Relaxed structures from a DFT study of interstitial H in amorphous InGaZnO4 (cooled at 270 K/ps)

They can include metastable forms and reference structures, such as a clean host or a free molecule. Learned potentials proposed many of the starting structures, and made any amorphous part.

A periodic cell (Ga24HIn24O96Zn24, charge +1), relaxed in HSE06:
169
Lattice="12.8965 0 0 0 12.8965 0 0 0 12.8965" pbc="T T T"
Zn 10.458 7.688 0.039
In 8.675 0.361 0.127
O 0.589 0.556 0.058
O 12.288 7.082 0.071
In 6.288 8.129 0.065
In 0.424 8.882 0.123
In 12.89 2.547 0.201
O 0.607 4.635 0.157
O 6.207 2.423 0.341
Zn 5.447 4.397 0.414
Ga 3.093 7.404 0.525
In 3.426 11.018 0.515
O 6.868 5.806 0.685
O 10.492 9.511 0.765
O 5.231 10.12 0.831
Zn 8.605 9.941 0.866
Ga 0.22 11.907 0.876
O 9.891 5.978 1.142
In 11.89 5.352 1.257
O 4.715 7.511 1.278
O 8.918 1.979 1.378
O 4.39 0.017 1.499
Zn 3.357 1.887 1.484
O 11.535 3.326 1.614
O 1.781 11.305 1.635
In 6.272 11.746 1.65
O 4.077 3.951 1.659
In 2.127 4.676 1.685
O 1.829 6.752 1.745
O 7.401 8.71 1.695
O 8.467 11.741 1.662
O 1.48 2.598 1.811
In 7.047 2.331 2.197
O 11.889 11.699 2.18
O 12.85 9.062 2.343
Ga 10.244 2.522 2.544
Zn 6.651 5.846 2.576
Zn 4.877 8.997 2.602
Ga 11.136 9.94 2.563
O 6.82 0.462 3.025
Zn 10.049 6.791 3.02
Zn 1.423 10.191 3.146
O 11.929 6.088 3.231
Zn 0.595 7.367 3.164
O 10.479 0.902 3.445
O 6.675 3.866 3.44
O 9.987 8.684 3.442
O 3.101 9.216 3.381
Zn 7.936 8.443 3.494
O 5.358 11.11 3.524
O 3.523 1.968 3.579
O 8.231 6.42 3.596
O 5.093 5.948 3.686
In 8.724 12.431 3.724
In 4.492 3.942 3.831
O 2.189 4.473 3.811
In 4.7 0.206 3.856
In 1.321 2.291 3.897
O 9.636 3.454 4.025
Ga 11.834 12.565 3.958
O 0.738 0.163 4.058
O 10.601 11.139 4.133
O 6.014 8.553 4.386
O 8.005 10.503 4.396
O 12.349 2.963 4.691
Zn 11.694 4.823 4.731
In 8.236 4.809 4.944
Ga 6.256 10.332 4.934
O 1.314 7.658 5.025
Ga 2.99 8.68 5.078
O 0.887 10.426 5.102
Ga 5.561 6.89 5.167
O 5.494 1.597 5.288
O 3.36 12.523 5.418
O 8.526 0.797 5.477
In 10.345 1.954 5.461
In 9.686 9.829 5.501
Ga 1.549 12.17 5.475
In 2.325 5.538 5.571
O 10.189 5.562 5.846
O 3.823 7.131 5.77
O 11.559 0.239 5.857
Zn 3.706 2.05 5.948
O 1.659 2.206 6.048
O 3.969 4.094 5.96
O 11.445 8.67 5.973
O 6.898 6.122 6.122
Ga 0.355 8.915 6.092
Ga 7.076 1.754 6.16
O 0.256 5.048 6.263
O 7.76 3.441 6.504
O 8.905 8.142 6.531
O 6.061 11.124 6.521
Ga 0.065 3.162 6.557
Ga 10.487 7.214 6.61
O 3.314 9.611 6.609
Zn 4.152 11.379 6.853
O 11.099 3.086 7.032
O 9.331 11.145 7.116
O 1.289 12.413 7.268
Zn 7.572 11.992 7.356
In 11.111 12.061 7.505
Zn 3.87 7.971 7.619
Zn 6.828 4.739 7.663
O 2.483 5.583 7.67
Ga 7.63 7.398 7.657
O 6.777 0.892 7.79
O 5.857 7.977 7.818
O 0.654 8.265 7.81
Zn 1.898 1.28 7.921
Ga 3.775 4.194 7.917
O 3.792 2.172 7.991
In 0.508 6.186 8.049
In 10.131 4.675 8.062
O 11.265 6.699 8.232
O 8.393 5.768 8.317
O 0.587 2.794 8.431
O 5.254 4.97 8.63
O 12.293 10.698 8.569
O 4.2 12.406 8.595
Ga 5.195 1.08 8.712
Ga 1.037 11.491 8.851
O 10.708 0.447 9.094
O 7.788 8.58 9.236
In 12.077 8.7 9.332
H 8.487 10.915 9.264
O 3.803 7.812 9.532
O 8.038 11.737 9.523
Ga 5.838 8.527 9.603
O 2.323 10.435 9.593
O 0.959 0.254 9.711
O 10.605 3.495 9.685
In 12.09 1.851 9.848
O 3.092 4.104 9.804
Ga 1.312 3.837 9.866
O 0.385 5.374 9.941
Ga 3.918 11.252 9.983
Ga 9.313 0.075 10.195
O 5.413 10.24 10.22
O 5.504 1.651 10.431
In 4.431 5.949 10.447
Zn 2.364 8.641 10.489
O 10.488 9.191 10.571
Ga 8.767 8.492 10.723
O 0.539 8.182 10.83
Zn 4.116 2.986 10.975
O 8.541 1.533 11.053
O 0.883 2.552 11.089
O 5.905 7.4 11.088
Ga 9.785 2.992 11.232
Zn 6.869 11.088 11.185
Zn 6.884 2.903 11.371
O 5.406 4.364 11.422
In 1.977 0.672 11.458
O 3.528 12.089 11.599
Zn 0.811 6.208 11.653
O 9.785 12.101 11.745
O 11.213 2.041 11.841
O 9.067 7.038 11.771
O 8.495 4.065 11.873
O 2.847 6.317 11.944
Zn 10.906 10.585 11.921
O 7.806 9.558 11.956
Zn 5.151 0.814 12.424
O 3.415 1.853 12.371
O 12.761 10.742 12.376
O 6.725 12.49 12.521
O 2.512 9.066 12.714
Ga 8.507 5.619 12.797

A periodic cell (Ga24HIn24O96Zn24, charge +1), relaxed in r2SCAN:
169
Lattice="12.8965 0 0 0 12.8965 0 0 0 12.8965" pbc="T T T"
Zn 10.452 7.719 -0.001
In 8.7 0.403 0.082
O 0.649 0.571 0.052
O 0.608 4.661 0.137
O 12.275 7.104 0.077
In 6.275 8.181 0.054
In 0.435 8.898 0.141
In 0.01 2.558 0.2
O 6.219 2.416 0.309
Zn 5.465 4.387 0.39
In 3.437 11.037 0.504
Ga 3.119 7.418 0.57
O 6.853 5.816 0.676
O 10.513 9.546 0.722
Zn 8.625 10 0.764
O 5.236 10.11 0.83
Ga 0.232 11.915 0.815
O 9.882 6.006 1.149
In 11.897 5.385 1.266
O 4.738 7.532 1.345
O 8.931 2.011 1.387
O 4.369 0.001 1.508
Zn 3.377 1.885 1.456
O 11.573 3.357 1.635
In 2.163 4.704 1.638
O 7.482 8.732 1.628
O 1.759 11.253 1.603
In 6.3 11.746 1.609
O 8.511 11.767 1.625
O 4.117 3.951 1.656
O 1.51 2.619 1.776
O 1.816 6.791 1.772
O 11.899 11.744 2.116
In 7.035 2.33 2.176
O 12.837 9.076 2.348
Ga 10.258 2.563 2.539
Ga 11.139 9.983 2.49
Zn 6.628 5.877 2.553
Zn 4.856 9.062 2.627
O 6.807 0.451 3.006
Zn 10.025 6.798 3.01
Zn 0.569 7.382 3.187
Zn 1.396 10.218 3.163
O 11.905 6.108 3.264
O 10.519 0.945 3.431
O 6.718 3.875 3.441
Zn 7.905 8.472 3.432
O 9.998 8.701 3.431
O 3.08 9.259 3.399
O 5.378 11.072 3.511
O 3.514 1.962 3.55
O 8.208 6.46 3.613
O 5.12 5.929 3.714
In 8.736 12.457 3.671
In 4.673 0.178 3.818
In 4.513 3.917 3.837
O 2.199 4.479 3.782
In 1.338 2.318 3.872
Ga 11.864 12.593 3.913
O 0.764 0.176 4.032
O 9.736 3.546 4.037
O 10.613 11.181 4.035
O 8.012 10.491 4.346
O 6.034 8.553 4.391
O 12.369 2.963 4.705
Zn 11.612 4.788 4.709
In 8.213 4.789 4.918
O 1.299 7.676 5.035
Ga 6.28 10.34 4.951
Ga 2.992 8.693 5.09
O 0.82 10.46 5.102
O 5.484 1.613 5.231
Ga 5.58 6.901 5.182
In 9.759 9.832 5.336
O 8.559 0.806 5.402
O 3.368 12.472 5.404
In 10.374 1.937 5.462
In 2.313 5.557 5.54
Ga 1.54 12.19 5.478
O 3.827 7.135 5.729
O 11.555 0.182 5.85
O 10.143 5.617 5.88
Zn 3.718 2.037 5.952
O 1.683 2.196 6.037
O 3.951 4.098 5.965
O 11.431 8.656 5.98
Ga 7.076 1.661 6.12
Ga 0.365 8.945 6.114
O 6.92 6.117 6.158
O 0.266 5.058 6.278
O 7.765 3.374 6.457
Ga 0.091 3.166 6.559
O 6.051 11.052 6.572
Ga 10.557 7.201 6.673
O 3.237 9.571 6.667
O 8.897 8.197 6.828
Zn 4.124 11.322 6.861
O 11.114 3.093 7.029
O 9.317 10.933 7.073
O 1.325 12.424 7.276
H 8.949 8.936 7.48
In 11.014 12.009 7.506
Zn 3.747 7.825 7.644
Zn 7.503 11.757 7.643
O 6.754 0.845 7.737
Zn 6.819 4.522 7.667
O 2.555 5.708 7.662
Ga 7.465 7.16 7.768
O 5.755 7.904 7.829
O 0.644 8.274 7.822
Zn 1.925 1.285 7.918
Ga 3.783 4.217 7.905
O 3.796 2.18 7.99
In 10.142 4.638 8.099
In 0.538 6.19 8.068
O 11.267 6.683 8.295
O 0.609 2.792 8.425
O 8.335 5.606 8.386
O 5.286 4.963 8.611
O 12.283 10.686 8.552
O 4.17 12.405 8.569
Ga 5.209 1.06 8.686
Ga 1.015 11.496 8.843
O 10.648 0.457 9.051
O 7.735 8.447 9.215
In 12.098 8.708 9.374
O 7.914 11.851 9.517
O 3.752 7.792 9.574
Ga 5.765 8.515 9.603
O 2.297 10.448 9.614
O 0.909 0.249 9.721
O 10.673 3.489 9.724
O 3.093 4.13 9.785
In 12.087 1.784 9.856
Ga 1.305 3.832 9.871
O 0.406 5.387 9.96
Ga 3.915 11.252 9.965
Ga 9.196 0.063 10.117
O 5.391 10.225 10.211
O 5.514 1.647 10.404
In 4.414 5.936 10.485
Zn 2.376 8.689 10.543
O 10.487 9.178 10.585
Ga 8.739 8.539 10.696
Zn 4.136 2.981 10.925
O 0.565 8.16 10.858
Zn 6.935 11.162 11.033
O 8.544 1.585 11.054
O 0.893 2.551 11.09
O 5.872 7.396 11.1
Zn 6.924 2.899 11.347
Ga 9.816 3.002 11.265
In 2.013 0.689 11.427
O 5.44 4.344 11.395
O 3.566 12.112 11.582
Zn 0.837 6.215 11.676
O 9.793 12.136 11.69
O 9.036 7.082 11.77
O 11.22 2.01 11.883
O 8.521 4.093 11.88
O 7.774 9.603 11.906
Zn 10.914 10.64 11.859
O 2.875 6.242 12.049
O 12.778 10.747 12.309
Zn 5.18 0.805 12.356
O 3.456 1.871 12.354
O 6.731 12.491 12.504
O 2.544 9.059 12.691
Ga 8.502 5.652 12.794

A periodic cell (Ga24HIn24O96Zn24, charge +1), relaxed in HSE06:
169
Lattice="12.8965 0 0 0 12.8965 0 0 0 12.8965" pbc="T T T"
Zn 10.464 7.711 0.01
In 8.679 0.391 0.092
O 0.641 0.572 0.055
O 12.292 7.1 0.077
In 6.265 8.195 0.054
In 0.436 8.896 0.13
In 0.01 2.556 0.202
O 0.607 4.651 0.158
O 6.217 2.431 0.319
Zn 5.461 4.394 0.393
In 3.441 11.04 0.503
Ga 3.111 7.411 0.556
O 6.865 5.801 0.679
O 10.501 9.541 0.732
Zn 8.612 9.99 0.784
O 5.232 10.127 0.845
Ga 0.243 11.916 0.829
O 9.889 6.011 1.143
In 11.886 5.373 1.255
O 4.73 7.544 1.319
O 8.921 1.988 1.391
O 4.367 0.01 1.524
Zn 3.37 1.891 1.463
O 11.549 3.349 1.609
O 7.469 8.711 1.628
O 1.778 11.27 1.605
In 6.283 11.766 1.62
O 8.485 11.762 1.633
O 4.092 3.962 1.65
In 2.141 4.691 1.665
O 1.497 2.613 1.8
O 1.832 6.769 1.767
O 11.925 11.73 2.138
In 7.037 2.331 2.178
O 12.846 9.07 2.335
Ga 10.253 2.549 2.533
Ga 11.149 9.977 2.49
Zn 6.646 5.875 2.556
Zn 4.857 9.053 2.627
O 6.812 0.463 3.001
Zn 10.034 6.793 3.018
Zn 1.408 10.206 3.15
O 11.914 6.092 3.24
Zn 0.575 7.369 3.17
O 10.516 0.936 3.427
O 6.695 3.868 3.43
Zn 7.91 8.469 3.433
O 10.004 8.702 3.433
O 3.087 9.25 3.41
O 5.394 11.092 3.519
O 3.523 1.979 3.573
O 8.215 6.45 3.615
O 5.125 5.942 3.707
In 8.729 12.457 3.67
In 4.669 0.181 3.824
In 4.498 3.949 3.817
O 2.203 4.486 3.797
In 1.342 2.308 3.89
Ga 11.857 12.592 3.926
O 9.715 3.521 4.026
O 10.608 11.181 4.028
O 0.751 0.179 4.063
O 6.035 8.559 4.393
O 8.023 10.491 4.355
O 12.37 2.957 4.7
Zn 11.619 4.789 4.712
In 8.212 4.784 4.914
Ga 6.29 10.343 4.947
O 1.297 7.67 5.032
Ga 2.982 8.682 5.094
O 0.822 10.441 5.104
Ga 5.575 6.904 5.178
O 5.483 1.55 5.256
In 9.77 9.843 5.334
O 8.562 0.808 5.394
O 3.361 12.436 5.377
In 10.37 1.937 5.451
Ga 1.544 12.165 5.479
In 2.317 5.545 5.556
O 3.825 7.131 5.745
O 10.129 5.63 5.827
O 11.526 0.18 5.861
Zn 3.736 2.074 5.94
O 1.685 2.231 6.041
O 3.978 4.11 5.956
O 11.417 8.646 5.973
Ga 7.078 1.65 6.121
Ga 0.345 8.926 6.098
O 6.919 6.133 6.152
O 0.255 5.062 6.267
O 7.725 3.378 6.427
Ga 0.077 3.178 6.554
O 6.066 11.039 6.572
Ga 10.545 7.187 6.659
O 3.244 9.578 6.655
O 8.904 8.202 6.834
Zn 4.144 11.336 6.85
O 11.093 3.12 6.998
O 9.34 10.925 7.075
O 1.338 12.432 7.271
H 8.966 8.945 7.474
In 11.01 12.017 7.52
Zn 6.806 4.546 7.645
Zn 3.792 7.891 7.639
O 6.764 0.85 7.747
O 2.511 5.645 7.657
Zn 7.51 11.754 7.653
Ga 7.48 7.169 7.766
O 5.78 7.921 7.846
O 0.596 8.255 7.812
Zn 1.919 1.304 7.899
Ga 3.776 4.21 7.91
O 3.803 2.182 7.982
In 10.146 4.64 8.108
In 0.516 6.178 8.063
O 11.252 6.625 8.26
O 0.583 2.79 8.425
O 8.341 5.602 8.356
O 5.272 4.966 8.611
O 12.3 10.709 8.55
O 4.194 12.401 8.578
Ga 5.215 1.065 8.686
Ga 1.033 11.515 8.84
O 10.664 0.446 9.075
O 7.748 8.431 9.233
In 12.121 8.751 9.382
O 7.935 11.854 9.528
O 3.758 7.787 9.562
Ga 5.787 8.517 9.618
O 2.305 10.452 9.605
O 0.928 0.258 9.725
O 10.655 3.466 9.707
O 3.085 4.117 9.786
In 12.092 1.787 9.866
Ga 1.302 3.827 9.863
O 0.407 5.381 9.953
Ga 3.918 11.254 9.97
Ga 9.208 0.066 10.137
O 5.392 10.225 10.218
O 5.515 1.659 10.402
In 4.414 5.941 10.472
Zn 2.386 8.684 10.543
O 10.498 9.186 10.572
Ga 8.755 8.537 10.704
Zn 4.136 2.987 10.933
O 0.563 8.178 10.851
Zn 6.945 11.158 11.036
O 8.549 1.58 11.071
O 0.894 2.552 11.09
O 5.859 7.405 11.114
Ga 9.816 2.995 11.258
In 2.004 0.689 11.439
Zn 6.924 2.917 11.356
O 5.425 4.36 11.397
O 3.54 12.1 11.585
Zn 0.833 6.208 11.671
O 9.793 12.146 11.713
O 9.056 7.078 11.766
O 11.236 2.03 11.867
O 8.535 4.099 11.874
O 7.781 9.595 11.91
Zn 10.905 10.639 11.878
O 2.866 6.277 12.01
O 12.768 10.743 12.338
Zn 5.185 0.824 12.355
O 3.45 1.86 12.352
O 6.723 12.492 12.514
O 2.532 9.061 12.704
Ga 8.506 5.655 12.789

A periodic cell (Ga24HIn24O96Zn24, charge +1), relaxed in r2SCAN:
169
Lattice="12.8965 0 0 0 12.8965 0 0 0 12.8965" pbc="T T T"
O 0.623 0.554 0.001
In 6.293 8.171 0.048
In 8.679 0.38 0.113
O 12.277 7.077 0.051
In 0.44 8.864 0.111
In 0.033 2.554 0.204
O 0.643 4.649 0.15
O 6.214 2.409 0.333
Zn 5.456 4.384 0.417
In 3.424 11.032 0.522
Ga 3.133 7.41 0.552
O 6.84 5.82 0.699
O 10.505 9.514 0.723
Zn 8.623 9.972 0.801
O 5.217 10.104 0.848
Ga 0.229 11.886 0.752
O 9.893 5.989 1.145
In 11.905 5.374 1.253
O 4.752 7.505 1.324
O 8.93 2.005 1.379
Zn 3.374 1.864 1.493
O 4.359 12.89 1.53
O 1.742 11.3 1.621
In 6.284 11.729 1.628
O 8.5 11.751 1.65
O 11.604 3.347 1.652
O 4.112 3.926 1.69
In 2.163 4.685 1.679
O 7.416 8.773 1.684
O 1.502 2.581 1.802
O 1.831 6.777 1.752
O 11.83 11.72 2.003
In 7.049 2.35 2.196
O 12.842 9.072 2.325
Ga 10.257 2.566 2.513
Ga 11.119 9.928 2.502
Zn 6.576 5.898 2.574
Zn 4.9 9.023 2.62
O 6.796 0.46 2.998
Zn 10.024 6.8 2.99
Zn 1.422 10.176 3.128
O 11.922 6.122 3.238
Zn 0.591 7.376 3.164
O 10.519 0.956 3.445
O 9.998 8.694 3.44
O 3.105 9.226 3.364
O 6.697 3.891 3.454
Zn 7.929 8.471 3.476
O 3.479 1.942 3.593
O 8.198 6.463 3.575
O 5.367 11.096 3.555
O 5.055 5.936 3.728
In 8.697 12.453 3.68
Ga 11.845 12.565 3.695
In 4.679 0.188 3.845
O 2.146 4.459 3.807
In 1.306 2.321 3.901
In 4.529 3.888 3.872
O 9.668 3.558 3.965
O 0.656 0.176 4.112
O 10.644 11.172 4.065
O 6.018 8.559 4.401
O 8.022 10.506 4.372
O 12.319 2.967 4.726
Zn 11.704 4.859 4.719
In 8.22 4.84 4.922
O 1.325 7.647 5.012
Ga 6.287 10.337 4.973
Ga 2.999 8.697 5.067
O 0.895 10.4 5.075
O 5.483 1.641 5.239
Ga 5.557 6.902 5.194
O 8.548 0.882 5.359
In 10.304 2.103 5.437
In 9.721 9.819 5.453
Ga 1.513 12.139 5.492
O 3.32 12.544 5.471
In 2.336 5.548 5.556
O 3.815 7.15 5.785
H 10.387 12.614 5.775
O 10.198 5.556 5.87
O 11.248 0.141 5.963
Zn 3.677 1.991 5.962
O 3.946 4.062 5.959
O 11.464 8.67 5.985
Ga 7.073 1.721 6.139
O 1.625 2.164 6.066
O 6.895 6.106 6.132
Ga 0.377 8.896 6.094
O 0.255 5.059 6.255
O 7.809 3.416 6.479
O 8.903 8.142 6.517
Ga 0.073 3.182 6.585
Ga 10.487 7.219 6.625
O 3.292 9.633 6.61
O 6.092 11.107 6.575
Zn 4.179 11.367 6.862
O 9.39 11.222 6.986
O 11.113 3.065 7.085
O 1.059 12.387 7.253
Ga 7.616 7.377 7.638
Zn 3.839 7.982 7.627
Zn 7.556 11.813 7.644
O 6.749 0.879 7.745
Zn 6.855 4.68 7.658
O 2.504 5.571 7.671
O 5.835 7.98 7.775
O 0.695 8.271 7.816
In 11.121 11.938 7.785
Zn 1.864 1.244 7.943
Ga 3.789 4.171 7.911
O 3.763 2.158 7.993
In 10.131 4.676 8.083
In 0.535 6.184 8.051
O 8.385 5.751 8.319
O 11.279 6.718 8.255
O 0.595 2.817 8.444
O 5.284 4.937 8.613
O 4.165 12.411 8.581
Ga 5.2 1.076 8.696
O 12.336 10.639 8.79
Ga 1.089 11.461 8.882
O 10.703 0.492 9.17
O 7.773 8.516 9.21
In 12.095 8.602 9.387
O 3.804 7.788 9.526
O 7.959 11.871 9.529
Ga 5.843 8.516 9.578
O 2.38 10.405 9.591
O 1.047 0.263 9.671
O 10.62 3.543 9.738
O 3.122 4.119 9.817
In 12.079 1.901 9.877
Ga 1.34 3.853 9.868
O 0.395 5.381 9.955
Ga 3.966 11.248 9.985
Ga 9.208 0.09 10.175
O 5.438 10.223 10.208
O 5.503 1.639 10.423
In 4.458 5.934 10.449
Zn 2.417 8.64 10.524
O 10.518 9.104 10.646
Ga 8.746 8.527 10.699
O 0.607 8.126 10.852
Zn 4.144 2.985 10.97
Zn 6.973 11.153 11.035
O 8.542 1.593 11.098
O 0.909 2.562 11.087
O 5.902 7.4 11.084
Ga 9.795 3.031 11.29
In 2.044 0.703 11.427
Zn 6.911 2.896 11.371
O 5.449 4.35 11.421
O 3.58 12.103 11.597
Zn 0.868 6.191 11.67
O 9.806 12.133 11.73
O 8.997 7.072 11.787
O 11.227 2.079 11.894
O 8.489 4.096 11.908
O 7.792 9.595 11.928
Zn 10.906 10.615 11.867
O 2.897 6.28 11.996
O 12.789 10.71 12.27
Zn 5.181 0.796 12.383
O 3.459 1.871 12.391
O 6.727 12.473 12.519
O 2.547 9.064 12.706
Ga 8.486 5.648 12.825
Zn 10.463 7.703 12.847

A periodic cell (Ga24HIn24O96Zn24, charge +1), relaxed in HSE06:
169
Lattice="12.8965 0 0 0 12.8965 0 0 0 12.8965" pbc="T T T"
O 0.615 0.558 0.01
In 6.281 8.18 0.047
In 8.659 0.372 0.131
O 12.293 7.076 0.053
In 0.437 8.866 0.092
In 0.028 2.554 0.206
O 0.635 4.64 0.169
O 6.21 2.426 0.344
Zn 5.451 4.398 0.42
Ga 3.118 7.404 0.536
In 3.427 11.03 0.518
O 6.855 5.809 0.702
O 10.491 9.512 0.731
Zn 8.606 9.965 0.818
Ga 0.237 11.886 0.761
O 5.215 10.119 0.864
O 9.9 5.999 1.136
In 11.896 5.365 1.246
O 4.739 7.516 1.291
O 8.922 1.981 1.399
O 4.357 0.004 1.54
Zn 3.366 1.871 1.492
O 11.576 3.342 1.628
O 1.756 11.307 1.616
In 6.265 11.749 1.64
O 4.089 3.94 1.682
In 2.144 4.674 1.697
O 1.843 6.755 1.748
O 7.411 8.739 1.677
O 8.474 11.747 1.662
O 1.487 2.58 1.822
O 11.847 11.707 2.016
In 7.046 2.349 2.198
O 12.849 9.068 2.313
Ga 10.254 2.557 2.519
Ga 11.128 9.922 2.502
Zn 6.617 5.883 2.579
Zn 4.898 9.007 2.616
O 6.802 0.471 2.996
Zn 10.037 6.799 2.996
Zn 0.597 7.367 3.15
Zn 1.436 10.164 3.114
O 11.929 6.105 3.222
O 6.682 3.881 3.446
O 10.002 8.698 3.436
O 3.114 9.22 3.375
O 10.525 0.949 3.452
Zn 7.933 8.465 3.474
O 3.494 1.963 3.605
O 8.219 6.448 3.589
O 5.384 11.118 3.561
O 5.076 5.947 3.712
In 8.691 12.453 3.685
Ga 11.847 12.558 3.694
In 4.516 3.921 3.85
O 2.154 4.467 3.817
In 4.679 0.196 3.85
In 1.315 2.317 3.916
O 9.659 3.537 3.973
O 0.646 0.177 4.133
O 10.646 11.175 4.072
O 6.025 8.564 4.398
O 8.032 10.51 4.377
O 12.328 2.964 4.724
Zn 11.708 4.858 4.727
In 8.224 4.832 4.932
O 1.324 7.644 5.008
Ga 6.296 10.342 4.965
Ga 2.992 8.689 5.072
O 0.904 10.388 5.073
Ga 5.56 6.904 5.182
O 5.491 1.594 5.257
O 8.559 0.882 5.356
In 10.315 2.092 5.435
O 3.323 12.52 5.438
In 9.724 9.822 5.452
Ga 1.522 12.123 5.487
In 2.343 5.541 5.565
O 3.819 7.143 5.779
H 10.394 12.607 5.787
Zn 3.699 2.023 5.95
O 3.969 4.076 5.949
O 10.196 5.566 5.856
O 11.238 0.14 6.008
O 11.456 8.665 5.974
Ga 7.081 1.711 6.142
O 1.635 2.194 6.065
O 6.898 6.119 6.123
Ga 0.366 8.887 6.08
O 0.256 5.062 6.257
O 7.779 3.418 6.465
O 8.91 8.153 6.526
Ga 0.072 3.189 6.582
Ga 10.484 7.218 6.623
O 3.301 9.63 6.602
O 6.095 11.089 6.574
Zn 4.185 11.377 6.851
O 9.38 11.205 6.989
O 11.104 3.09 7.06
O 1.131 12.391 7.252
Zn 6.847 4.699 7.648
Ga 7.627 7.385 7.642
Zn 3.873 8.007 7.618
O 2.483 5.537 7.662
Zn 7.545 11.806 7.659
O 6.757 0.882 7.753
O 5.853 7.983 7.793
O 0.667 8.256 7.803
In 11.07 11.934 7.817
Zn 1.872 1.253 7.931
Ga 3.789 4.169 7.912
O 3.776 2.16 7.984
In 0.53 6.18 8.047
In 10.137 4.684 8.082
O 11.277 6.71 8.245
O 8.395 5.75 8.297
O 0.578 2.805 8.442
O 5.276 4.938 8.617
O 4.189 12.407 8.589
Ga 5.207 1.079 8.698
O 12.343 10.646 8.744
Ga 1.092 11.473 8.871
O 10.707 0.481 9.205
O 7.777 8.502 9.227
In 12.096 8.62 9.375
O 3.805 7.781 9.517
O 7.97 11.877 9.545
Ga 5.853 8.517 9.591
O 2.375 10.412 9.587
O 1.05 0.261 9.678
O 10.603 3.528 9.716
O 3.114 4.107 9.81
In 12.076 1.906 9.882
Ga 1.338 3.841 9.857
O 0.4 5.372 9.94
Ga 3.96 11.249 9.988
Ga 9.205 0.098 10.205
O 5.431 10.222 10.214
O 5.505 1.651 10.422
In 4.454 5.939 10.441
Zn 2.408 8.634 10.503
O 10.519 9.131 10.616
Ga 8.759 8.531 10.705
O 0.591 8.136 10.837
Zn 4.141 2.989 10.974
Zn 6.973 11.149 11.042
O 8.543 1.596 11.121
O 0.904 2.559 11.084
O 5.888 7.406 11.094
Ga 9.792 3.032 11.278
In 2.027 0.697 11.434
Zn 6.907 2.916 11.382
O 5.429 4.364 11.425
O 3.552 12.09 11.599
Zn 0.858 6.185 11.66
O 9.025 7.071 11.776
O 9.797 12.144 11.759
O 11.238 2.107 11.878
O 8.501 4.107 11.9
O 7.793 9.588 11.933
Zn 10.893 10.616 11.881
O 2.881 6.306 11.962
O 12.774 10.709 12.291
Zn 5.183 0.813 12.383
O 3.448 1.858 12.382
O 6.719 12.477 12.532
O 2.529 9.064 12.717
Ga 8.492 5.659 12.814
Zn 10.472 7.698 12.864
